Relaxed structures from a DFT study of an O vacancy near the interface of amorphous HfO2 on amorphous InGaZn4O7

They can include metastable forms and reference structures, such as a clean host or a free molecule. Learned potentials proposed many of the starting structures, and made any amorphous part.

A periodic cell (Ga11Hf40In11O156Zn44), relaxed in r2SCAN:
262
Lattice="11 0 0 0 11 0 0 0 26.5684" pbc="T T T"
O 4.356 8.631 0.154
O 10.944 7.098 0.534
O 2.952 6.464 0.676
In 1.444 2.483 0.865
O 6.757 8.937 0.893
O 9.711 9.466 0.851
Zn 7.338 7.083 1.119
Zn 0.151 10.748 1.061
O 6.185 5.514 1.343
Zn 5.928 1.788 1.407
O 1.291 4.449 1.484
Zn 2.856 8.339 1.484
O 1.854 9.934 1.507
O 5.199 10.979 1.481
In 7.985 10.473 1.572
O 10.85 1.528 2.023
Zn 4.429 5.977 1.98
Zn 3.347 0.049 2.071
Zn 10.181 7.892 2.171
O 7.792 1.4 2.33
O 2.622 1.815 2.469
Zn 5.527 9.128 2.509
O 5.396 3.196 2.587
O 8.908 4.074 2.675
Zn 6.919 4.317 2.736
Ga 9.299 2.309 2.793
O 8.447 7.214 2.77
O 4.246 7.758 2.891
Zn 1.495 5.134 3.232
O 7.095 9.902 3.54
O 3.472 5.374 3.631
O 0.155 6.486 3.616
Zn 0.993 1.776 3.721
In 3.741 3.151 3.75
O 10.324 9.148 3.873
O 4.079 10.516 3.876
In 9.049 5.664 4.107
Zn 5.866 0.247 4.315
O 1.721 3.469 4.421
O 9.998 1.804 4.514
Zn 8.248 8.661 4.466
Ga 3.667 7 4.621
O 7.112 4.764 4.661
Ga 0.462 7.927 4.728
O 2.263 8.329 4.699
Zn 10.174 10.877 4.75
O 1.346 0.283 5.134
O 4.989 1.988 5.06
Ga 2.839 10.05 5.088
Zn 6.352 3.26 5.556
O 8.263 7.135 5.637
O 10.069 4.907 5.828
O 5.074 7.292 5.759
Zn 1.063 4.607 5.9
Zn 9.587 3.016 6.091
Zn 6.581 6.051 6.139
O 8.996 10.225 6.142
O 2.426 5.944 6.289
O 6.198 10.769 6.253
O 0.072 7.806 6.5
Zn 5.564 8.94 6.647
Zn 4.64 1.004 6.718
Ga 1.162 1.333 6.689
O 7.858 2.263 6.664
O 3.692 9.928 6.738
Ga 7.804 0.37 6.967
O 0.459 2.991 6.957
O 5.538 4.458 7.018
In 9.496 6.526 7.277
Zn 10.388 9.461 7.4
Zn 3.853 5.256 7.474
O 2.781 1.23 7.555
O 10.972 0.34 7.7
Zn 1.761 7.191 7.687
O 7.804 5.463 8.02
O 5.258 1.918 8.344
O 6.479 8.219 8.267
In 6.872 3.415 8.449
O 1.614 8.97 8.447
Ga 2.797 10.421 8.361
O 0.047 5.769 8.641
Zn 0.768 3.947 8.718
O 7.648 0.071 8.802
O 9.625 8.265 8.789
O 2.714 4.197 8.869
O 3.571 6.793 8.872
Zn 3.49 2.453 9.022
Zn 4.735 8.284 9.279
Ga 0.149 0.939 9.441
Zn 5.83 0.454 9.471
O 4.283 10.187 9.547
In 7.93 9.144 9.628
In 6.809 6.233 9.662
O 1.836 0.225 9.849
O 10.921 2.653 9.862
O 5.481 4.648 10.27
Ga 10.413 6.269 10.3
In 0.658 9.275 10.28
O 10.16 10.695 10.378
Zn 7.91 2.111 10.492
In 3.464 5.426 10.502
O 5.969 7.784 10.742
O 8.607 6.562 10.786
O 3.65 2.106 10.94
O 0.656 7.383 11.054
O 6.287 1.2 11.228
In 3.455 0.01 11.47
Zn 5.393 2.982 11.472
O 10.518 4.866 11.634
O 7.926 9.621 11.676
Zn 10.639 2.902 11.753
O 2.308 4.606 12.099
O 1.789 9.8 12.097
Zn 9.38 10.883 12.117
O 8.963 1.842 12.162
O 3.732 6.812 12.197
Zn 2.168 7.927 12.301
Zn 2.522 2.646 12.406
Zn 8.805 5.482 12.362
Ga 5.185 7.927 12.42
O 4.832 9.728 12.511
Zn 6.463 10.867 12.739
O 0.794 1.909 12.993
Zn 8.051 8.196 12.988
Zn 0.741 5.449 13.056
O 5.105 3.915 13.217
O 3.745 0.93 13.437
O 6.434 7.07 13.478
O 8.138 4.261 13.64
Zn 3.497 5.067 13.66
O 10.102 10.011 13.732
Zn 1.003 10.911 13.719
Ga 8.236 2.409 13.834
O 9.306 6.856 13.835
O 1.331 7.144 13.827
O 6.576 1.633 13.961
Zn 6.362 5.12 13.992
Zn 10.729 8.182 14.302
O 7.145 9.597 14.267
O 2.838 3.163 14.407
O 10.844 4.433 14.61
Zn 4.035 10.272 14.57
Hf 4.764 2.227 14.706
O 4.427 8.315 14.865
O 2.106 9.739 14.941
Hf 0.994 2.761 14.998
O 9.309 1.64 15.144
Hf 8.698 10.406 15.344
Hf 9.195 5.384 15.412
O 3.066 5.773 15.433
Hf 2.514 7.734 15.512
O 0.96 0.908 15.578
Hf 6.371 7.874 15.61
O 7.163 5.94 15.651
O 4.715 0.701 16.065
O 5.029 3.798 16.052
O 8.407 8.408 16.111
O 0.552 7.895 16.154
O 8.19 3.854 16.268
O 10.245 10.036 16.515
O 7.524 0.496 16.556
O 1.713 3.387 16.814
Hf 1.278 10.351 16.89
Hf 3.315 4.646 17.124
O 5.288 6.619 17.057
O 5.846 9.133 17.098
Hf 8.693 2.125 17.22
O 9.731 6.095 17.203
O 2.788 8.816 17.277
Hf 6.525 4.744 17.405
Hf 10.015 8.118 17.449
Hf 5.807 0.103 17.697
O 1.906 0.78 18.084
O 10.183 3.551 18.084
O 10.102 1.057 18.272
O 7.189 2.883 18.323
O 2.9 6.251 18.291
Hf 4.377 7.961 18.264
Hf 0.846 2.363 18.54
O 4.819 4.294 18.514
O 0.223 9.475 18.641
O 7.591 5.825 18.774
O 8.676 8.708 18.915
O 7.445 0.309 19.029
O 4.657 9.927 18.99
O 5.052 1.52 19.239
O 2.267 3.827 19.23
Hf 9.476 5.131 19.219
O 0.295 6.934 19.376
Hf 9.318 10.635 19.581
O 5.588 7.451 19.851
Hf 4.137 3.254 20.109
Hf 1.804 5.707 20.095
Hf 7.152 2 20.33
Hf 7.608 7.725 20.309
O 8.588 3.658 20.39
Hf 1.015 8.782 20.353
O 0.573 2.022 20.534
O 2.753 7.612 20.569
O 2.342 10.34 20.551
Hf 4.302 10.998 20.588
O 10.894 4.704 20.733
O 8.94 1.146 20.851
O 8.945 6.442 20.929
O 5.853 3.438 21.119
O 10.834 10.36 21.063
O 3.277 1.696 21.203
O 3.545 5.039 21.189
O 8.306 9.536 21.293
O 6.119 0.539 21.453
Hf 9.956 2.76 21.592
Hf 4.648 7.399 21.69
Hf 1.531 0.724 21.846
O 4.659 9.465 21.916
O 10.916 8.017 22.065
O 6.665 7.999 22.171
O 1.377 5.978 22.3
Hf 10.185 5.921 22.472
O 7.824 2.549 22.671
O 5.694 5.896 22.668
Hf 6.545 10.056 22.739
Hf 9.838 9.876 22.854
O 10.799 1.176 22.953
O 1.712 3.305 22.99
Hf 6.514 4.084 22.98
O 1.634 9.743 23.006
O 10.268 3.967 23.209
Hf 2.944 4.723 23.15
O 8.235 5.503 23.416
O 3.516 7.28 23.368
Hf 1.491 7.739 23.472
O 4.595 3.495 23.64
O 8.245 10.903 23.564
O 2.32 1.021 23.79
O 8.786 8.282 23.794
Hf 7.07 7.079 24.11
O 5.696 0.59 24.241
Hf 0.522 2.481 24.497
O 10.918 6.722 24.454
O 6.002 8.88 24.509
Hf 7.732 1.521 24.669
O 10.765 9.652 24.717
Hf 4.032 1.9 24.863
Zn 9.117 4.161 24.908
O 2.435 5.679 24.88
O 7.167 3.599 24.975
Hf 1.82 10.441 25.004
O 9.52 2.107 25.107
O 5.566 6.123 25.282
O 2.121 8.421 25.291
Hf 3.878 7.176 25.49
O 2.374 2.908 25.617
Hf 9.823 8.086 25.644
O 10.958 4.11 25.746
O 3.634 0.038 25.774
O 8.174 6.966 25.907
O 0.783 0.868 26.053
Hf 5.54 10.185 26.068
O 7.287 0.379 26.312
Zn 5.899 4.407 26.283
O 5.112 2.602 26.37
Hf 1.087 5.617 26.43

A periodic cell (Ga11Hf40In11O156Zn44, charge -2), relaxed in r2SCAN:
262
Lattice="11 0 0 0 11 0 0 0 26.5684" pbc="T T T"
O 4.399 8.607 0.091
O 10.944 7.103 0.539
O 2.961 6.45 0.639
In 1.462 2.516 0.858
O 6.768 8.962 0.896
O 9.709 9.481 0.851
Zn 7.344 7.105 1.109
Zn 0.118 10.796 1.055
O 1.894 9.982 1.224
O 6.172 5.551 1.286
Zn 5.887 1.791 1.449
Zn 2.878 8.364 1.43
O 1.277 4.481 1.463
O 5.174 10.97 1.498
In 7.988 10.496 1.596
O 10.845 1.563 2.005
Zn 4.424 5.981 1.97
Zn 3.313 0.048 2.103
Zn 10.158 7.908 2.178
O 7.782 1.442 2.288
O 2.614 1.835 2.468
O 5.364 3.27 2.54
Zn 5.539 9.117 2.509
O 8.901 4.122 2.626
Zn 6.924 4.357 2.663
Ga 9.285 2.357 2.767
O 8.414 7.244 2.759
O 4.219 7.788 2.828
Zn 1.447 5.169 3.219
O 3.433 5.407 3.584
O 0.098 6.511 3.62
O 7.043 9.94 3.555
Zn 0.97 1.826 3.727
In 3.721 3.208 3.747
O 10.271 9.17 3.863
O 3.96 10.547 3.946
In 9.044 5.698 4.103
Zn 5.761 0.227 4.333
O 1.691 3.525 4.412
O 9.955 1.867 4.49
O 2.181 8.349 4.511
Zn 8.216 8.709 4.486
O 7.094 4.865 4.577
Ga 3.593 7.022 4.592
Ga 0.398 7.951 4.75
Zn 10.145 10.929 4.7
O 5.019 2.034 4.988
O 1.253 0.274 5.084
Ga 2.735 10.015 5.153
Zn 6.395 3.316 5.4
O 8.288 7.179 5.647
O 5.065 7.378 5.631
O 10.057 4.944 5.846
Zn 1.05 4.672 5.907
Zn 6.528 6.131 6.047
Zn 9.562 3.044 6.103
O 8.893 10.316 6.057
O 2.393 6.097 6.22
O 5.969 10.804 6.309
O 7.764 2.343 6.648
O 0.111 7.928 6.56
Ga 1.169 1.317 6.653
Zn 4.666 1.287 6.735
Zn 5.375 8.949 6.705
O 5.334 4.504 6.779
Ga 7.663 0.426 6.877
O 0.462 2.976 6.92
O 3.286 9.441 6.861
In 9.49 6.551 7.312
O 2.851 1.079 7.371
Zn 3.705 5.272 7.444
Zn 10.203 9.548 7.359
Zn 2.031 7.662 7.515
O 0.092 0.275 7.736
O 7.655 5.495 7.925
In 6.566 3.622 8.278
O 6.369 8.287 8.296
O 5.201 2.005 8.481
Ga 2.695 10.439 8.464
O 7.603 0.131 8.669
Zn 0.678 3.885 8.7
O 10.691 5.553 8.763
O 3.531 6.858 8.828
O 9.449 8.358 8.753
O 2.643 4.136 8.857
O 1.532 9.037 8.862
Zn 3.328 2.339 9.22
Zn 4.659 8.348 9.381
Zn 5.836 0.497 9.514
Ga 0.244 0.912 9.478
In 6.75 6.439 9.547
O 4.25 10.247 9.579
O 2.085 0.756 9.826
In 7.76 9.347 9.752
O 10.811 2.612 9.86
O 5.407 4.839 10.025
In 10.995 8.886 10.3
In 3.32 5.473 10.433
Ga 10.244 5.855 10.493
O 10.237 10.797 10.456
O 6.073 8 10.807
O 8.385 6.076 10.91
O 4.061 2.177 11.083
O 6.906 0.146 11.171
Zn 7.62 1.936 11.157
O 0.481 7.069 11.163
Zn 5.628 3.402 11.412
In 3.39 0 11.509
O 8.867 8.868 11.503
Zn 8.28 4.266 11.73
Zn 10.72 2.613 11.788
O 10.319 4.528 11.793
O 1.674 9.787 11.964
O 2.241 4.624 12.085
O 3.737 6.855 12.118
Zn 2.098 7.938 12.183
Zn 9.337 10.649 12.179
Zn 2.701 2.696 12.386
O 9.079 1.603 12.464
Zn 8.292 7.378 12.549
Ga 5.206 7.934 12.48
O 4.733 9.706 12.593
O 1.006 1.824 12.995
Zn 6.349 10.797 13.002
Zn 0.539 5.475 13.057
O 5.122 4.048 13.223
O 6.526 7.048 13.443
O 3.793 0.92 13.475
Zn 3.457 5.149 13.604
O 8.19 4.164 13.702
Zn 1.045 10.85 13.653
O 1.394 7.141 13.803
O 6.582 1.655 13.88
O 9.536 6.699 13.915
O 10.184 10.003 13.856
Ga 8.302 2.342 14.044
Zn 6.45 5.112 14.05
Zn 10.75 8.16 14.318
O 7.144 9.614 14.329
O 2.935 3.197 14.394
Zn 4.058 10.257 14.604
Hf 4.799 2.26 14.697
O 10.934 4.308 14.671
O 4.495 8.254 14.833
O 2.16 9.735 14.912
Hf 1.111 2.697 14.988
O 9.396 1.587 15.305
Hf 9.278 5.283 15.366
O 3.103 5.765 15.445
Hf 8.757 10.358 15.37
Hf 2.567 7.725 15.452
Hf 6.493 7.884 15.54
O 1.012 0.87 15.625
O 7.263 5.936 15.658
O 4.751 0.73 16.068
O 5.107 3.795 16.071
O 8.471 8.386 16.124
O 0.628 7.954 16.18
O 8.2 3.777 16.302
O 7.522 0.509 16.519
O 10.25 10.028 16.627
O 1.835 3.327 16.816
Hf 1.31 10.298 16.88
O 5.368 6.589 17.045
O 5.895 9.129 17.047
Hf 3.39 4.647 17.125
O 9.802 6.048 17.172
O 2.875 8.795 17.237
Hf 8.719 2.068 17.319
Hf 6.602 4.751 17.415
Hf 10.078 8.063 17.469
Hf 5.85 0.104 17.668
O 1.973 0.7 18.108
O 10.255 3.523 18.121
Hf 4.465 7.953 18.202
O 10.196 1.038 18.316
O 2.961 6.239 18.318
O 7.246 2.941 18.409
Hf 0.933 2.31 18.517
O 4.884 4.299 18.527
O 0.292 9.419 18.674
O 7.679 5.865 18.794
O 8.721 8.699 18.917
O 7.56 0.394 18.968
O 4.743 9.904 18.983
O 5.09 1.506 19.218
O 2.329 3.803 19.227
Hf 9.573 5.13 19.209
O 0.3 6.868 19.346
Hf 9.386 10.616 19.59
O 5.621 7.433 19.837
Hf 4.195 3.231 20.095
Hf 1.854 5.679 20.088
Hf 7.657 7.678 20.282
Hf 7.231 2.023 20.37
O 8.664 3.675 20.44
Hf 1.071 8.77 20.38
O 0.676 1.992 20.526
O 2.765 7.576 20.623
O 2.405 10.308 20.592
Hf 4.363 10.979 20.573
O 10.974 4.676 20.731
O 9.019 1.15 20.858
O 9.007 6.431 20.949
O 5.891 3.436 21.126
O 10.899 10.352 21.077
O 3.354 1.669 21.228
O 3.57 4.999 21.202
O 8.364 9.535 21.286
O 6.189 0.509 21.411
Hf 10.074 2.756 21.561
Hf 4.692 7.387 21.677
Hf 1.602 0.708 21.883
O 4.721 9.451 21.905
O 6.722 7.988 22.146
O 10.973 8 22.067
O 1.409 5.941 22.316
Hf 10.222 5.907 22.491
O 5.753 5.893 22.625
O 7.806 2.519 22.669
Hf 6.62 10.037 22.708
O 10.84 1.157 22.947
O 1.721 3.225 22.943
Hf 9.902 9.873 22.865
Hf 6.54 4.079 22.993
Hf 2.936 4.658 23.138
O 1.66 9.728 23.058
O 10.3 3.95 23.199
O 8.276 5.486 23.439
O 3.578 7.297 23.373
Hf 1.55 7.716 23.471
O 4.62 3.489 23.636
O 8.297 10.892 23.561
O 2.338 0.986 23.838
O 8.849 8.263 23.77
Hf 7.114 7.081 24.09
O 5.737 0.595 24.213
Hf 0.542 2.445 24.504
O 10.952 6.716 24.464
O 6.092 8.897 24.489
Hf 7.746 1.505 24.658
O 2.45 5.661 24.841
O 10.778 9.677 24.754
Hf 4.063 1.881 24.852
Zn 9.147 4.138 24.904
O 7.195 3.583 24.981
O 9.541 2.096 25.096
Hf 1.854 10.409 25.099
O 5.604 6.096 25.226
O 2.123 8.366 25.307
Hf 3.912 7.131 25.473
O 2.408 2.916 25.595
Hf 9.847 8.098 25.65
O 10.989 4.103 25.728
O 3.695 0.028 25.759
O 8.184 7.001 25.899
O 0.796 0.899 26.047
Hf 5.582 10.175 26.058
O 7.313 0.362 26.3
Zn 5.916 4.388 26.276
O 5.134 2.58 26.36
Hf 1.095 5.641 26.402

A periodic cell (Ga11Hf40In11O156Zn44, charge -1, net moment 1 μB), relaxed in r2SCAN:
262
Lattice="11 0 0 0 11 0 0 0 26.5684" pbc="T T T"
O 4.4 8.611 0.106
O 2.959 6.459 0.645
O 10.948 7.11 0.55
In 1.458 2.521 0.852
O 6.775 8.962 0.895
O 9.709 9.487 0.866
Zn 0.122 10.797 1.047
Zn 7.346 7.105 1.107
O 6.172 5.551 1.297
O 1.884 9.983 1.284
Zn 5.893 1.792 1.438
Zn 2.866 8.366 1.421
O 1.282 4.484 1.468
O 5.176 10.972 1.511
In 7.984 10.502 1.592
O 10.848 1.565 2.018
Zn 4.421 5.994 1.964
Zn 3.315 0.055 2.106
Zn 10.157 7.916 2.178
O 7.786 1.44 2.307
O 2.614 1.847 2.468
Zn 5.537 9.12 2.489
O 5.385 3.256 2.565
O 8.907 4.121 2.642
Zn 6.932 4.36 2.66
Ga 9.29 2.355 2.773
O 8.415 7.246 2.773
O 4.218 7.797 2.836
Zn 1.453 5.173 3.219
O 3.437 5.416 3.592
O 0.101 6.507 3.638
O 7.04 9.936 3.559
Zn 0.976 1.831 3.725
In 3.721 3.213 3.735
O 10.261 9.169 3.882
O 3.952 10.565 3.959
In 9.047 5.698 4.109
Zn 5.757 0.222 4.33
O 1.699 3.527 4.423
O 9.953 1.87 4.505
O 2.176 8.354 4.531
Zn 8.209 8.694 4.472
O 7.098 4.865 4.583
Ga 3.6 7.045 4.577
Zn 10.139 10.931 4.709
Ga 0.394 7.952 4.76
O 5.01 2.04 4.997
O 1.252 0.284 5.091
Ga 2.73 10.024 5.158
Zn 6.382 3.321 5.389
O 5.049 7.389 5.649
O 8.271 7.178 5.663
Zn 1.041 4.675 5.911
O 10.047 4.945 5.856
Zn 6.513 6.14 6.028
Zn 9.553 3.048 6.109
O 8.889 10.342 6.072
O 2.369 6.1 6.24
O 5.967 10.813 6.311
O 0.092 7.932 6.566
Ga 1.166 1.325 6.658
Zn 4.657 1.281 6.734
O 7.748 2.367 6.671
Zn 5.37 8.96 6.723
O 5.325 4.527 6.77
Ga 7.654 0.442 6.89
O 0.454 2.98 6.923
O 3.286 9.464 6.867
In 9.478 6.552 7.32
O 2.848 1.102 7.385
Zn 3.697 5.293 7.445
Zn 10.188 9.553 7.369
Zn 2.013 7.659 7.525
O 0.097 0.274 7.736
O 7.651 5.471 7.961
In 6.527 3.651 8.279
O 6.367 8.292 8.309
O 5.211 2.021 8.472
Ga 2.684 10.442 8.468
O 7.59 0.145 8.678
Zn 0.68 3.889 8.706
O 10.69 5.556 8.754
O 3.538 6.865 8.837
O 9.432 8.356 8.755
O 2.646 4.143 8.856
O 1.522 9.037 8.857
Zn 3.316 2.339 9.215
Zn 4.659 8.355 9.406
Zn 5.822 0.512 9.527
Ga 0.235 0.912 9.479
In 6.76 6.458 9.567
O 4.245 10.255 9.574
O 2.074 0.752 9.828
In 7.759 9.367 9.773
O 10.807 2.614 9.854
O 5.424 4.831 10.005
In 10.994 8.893 10.31
In 3.326 5.476 10.435
O 10.212 10.796 10.438
Ga 10.254 5.862 10.489
O 6.074 8.006 10.824
O 8.396 6.079 10.907
Zn 7.641 1.921 11.124
O 4.066 2.168 11.061
O 0.497 7.07 11.141
O 6.908 0.134 11.165
Zn 5.625 3.386 11.405
O 8.879 8.865 11.505
In 3.378 10.995 11.511
Zn 8.304 4.27 11.728
Zn 10.73 2.616 11.788
O 10.335 4.531 11.781
O 1.66 9.779 11.947
O 2.256 4.614 12.07
O 3.741 6.86 12.096
Zn 2.1 7.936 12.182
Zn 9.35 10.651 12.187
O 9.077 1.609 12.446
Zn 2.712 2.685 12.386
Ga 5.2 7.937 12.515
Zn 8.298 7.382 12.559
O 4.732 9.715 12.582
O 1.012 1.818 12.983
Zn 6.352 10.796 13.003
Zn 0.537 5.471 13.065
O 5.124 4.045 13.201
O 6.537 7.035 13.438
O 3.784 0.926 13.458
Zn 3.456 5.137 13.605
O 8.185 4.154 13.682
Zn 1.045 10.848 13.66
O 1.4 7.129 13.794
O 6.579 1.654 13.862
O 9.55 6.687 13.906
O 10.189 9.995 13.852
Ga 8.302 2.335 14.041
Zn 6.449 5.101 14.047
Zn 10.757 8.151 14.324
O 7.154 9.603 14.315
O 2.936 3.196 14.388
Zn 4.061 10.259 14.601
Hf 4.8 2.256 14.693
O 10.932 4.294 14.659
O 4.507 8.238 14.787
O 2.17 9.723 14.895
Hf 1.115 2.69 14.987
O 9.4 1.572 15.293
Hf 9.281 5.276 15.366
O 3.107 5.758 15.44
Hf 2.577 7.718 15.445
Hf 8.761 10.346 15.371
Hf 6.501 7.874 15.539
O 1.02 0.857 15.61
O 7.268 5.925 15.653
O 4.751 0.717 16.05
O 5.11 3.789 16.058
O 8.476 8.374 16.121
O 0.639 7.942 16.173
O 8.202 3.763 16.284
O 7.523 0.501 16.511
O 10.26 10.015 16.621
O 1.835 3.321 16.811
Hf 1.319 10.291 16.876
O 5.371 6.588 17.034
O 5.89 9.125 17.033
Hf 3.389 4.643 17.125
O 9.808 6.039 17.165
O 2.89 8.792 17.22
Hf 8.722 2.059 17.311
Hf 6.606 4.742 17.41
Hf 10.09 8.053 17.471
Hf 5.85 0.098 17.662
O 1.973 0.699 18.1
O 10.254 3.516 18.116
Hf 4.469 7.945 18.201
O 10.197 1.029 18.31
O 2.965 6.237 18.314
O 7.25 2.934 18.399
Hf 0.931 2.307 18.517
O 4.886 4.292 18.517
O 0.309 9.41 18.667
O 7.683 5.856 18.784
O 8.732 8.693 18.916
O 7.559 0.387 18.962
O 4.748 9.898 18.979
O 5.094 1.502 19.213
O 2.329 3.803 19.221
Hf 9.573 5.124 19.207
O 0.298 6.861 19.341
Hf 9.386 10.613 19.587
O 5.627 7.427 19.837
Hf 4.195 3.229 20.093
Hf 1.854 5.677 20.087
Hf 7.661 7.678 20.283
Hf 7.228 2.018 20.361
O 8.662 3.669 20.436
Hf 1.073 8.769 20.381
O 0.67 1.992 20.525
O 2.765 7.573 20.62
O 2.406 10.306 20.589
Hf 4.364 10.976 20.569
O 10.97 4.674 20.736
O 9.014 1.144 20.856
O 9.005 6.424 20.948
O 5.893 3.432 21.123
O 10.896 10.348 21.073
O 3.353 1.668 21.218
O 3.572 4.997 21.2
O 8.362 9.531 21.287
O 6.188 0.508 21.412
Hf 10.066 2.752 21.564
Hf 4.694 7.384 21.677
Hf 1.601 0.709 21.875
O 4.722 9.448 21.901
O 10.97 7.996 22.072
O 6.723 7.984 22.15
O 1.41 5.942 22.319
Hf 10.224 5.902 22.486
O 5.749 5.89 22.638
O 7.815 2.518 22.673
Hf 6.618 10.034 22.707
O 10.842 1.154 22.95
O 1.726 3.231 22.945
Hf 9.902 9.872 22.864
Hf 6.541 4.075 22.989
Hf 2.942 4.662 23.139
O 1.651 9.729 23.053
O 10.303 3.946 23.204
O 8.279 5.484 23.442
O 3.577 7.301 23.372
Hf 1.549 7.715 23.473
O 4.622 3.487 23.638
O 8.294 10.887 23.565
O 2.347 0.988 23.829
O 8.849 8.262 23.778
Hf 7.115 7.078 24.092
O 5.732 0.595 24.222
Hf 0.541 2.454 24.499
O 10.958 6.716 24.476
O 6.083 8.894 24.494
Hf 7.751 1.507 24.654
O 2.457 5.668 24.846
O 10.777 9.681 24.76
Hf 4.062 1.884 24.855
Zn 9.145 4.14 24.904
O 7.19 3.582 24.981
O 9.542 2.097 25.102
Hf 1.85 10.416 25.079
O 5.605 6.104 25.24
O 2.13 8.379 25.307
Hf 3.915 7.142 25.471
O 2.404 2.92 25.593
Hf 9.85 8.097 25.65
O 10.988 4.104 25.737
O 3.687 0.031 25.77
O 8.189 6.997 25.906
O 0.8 0.9 26.053
Hf 5.577 10.18 26.053
O 7.299 0.379 26.311
Zn 5.911 4.394 26.27
O 5.121 2.594 26.374
Hf 1.094 5.645 26.4
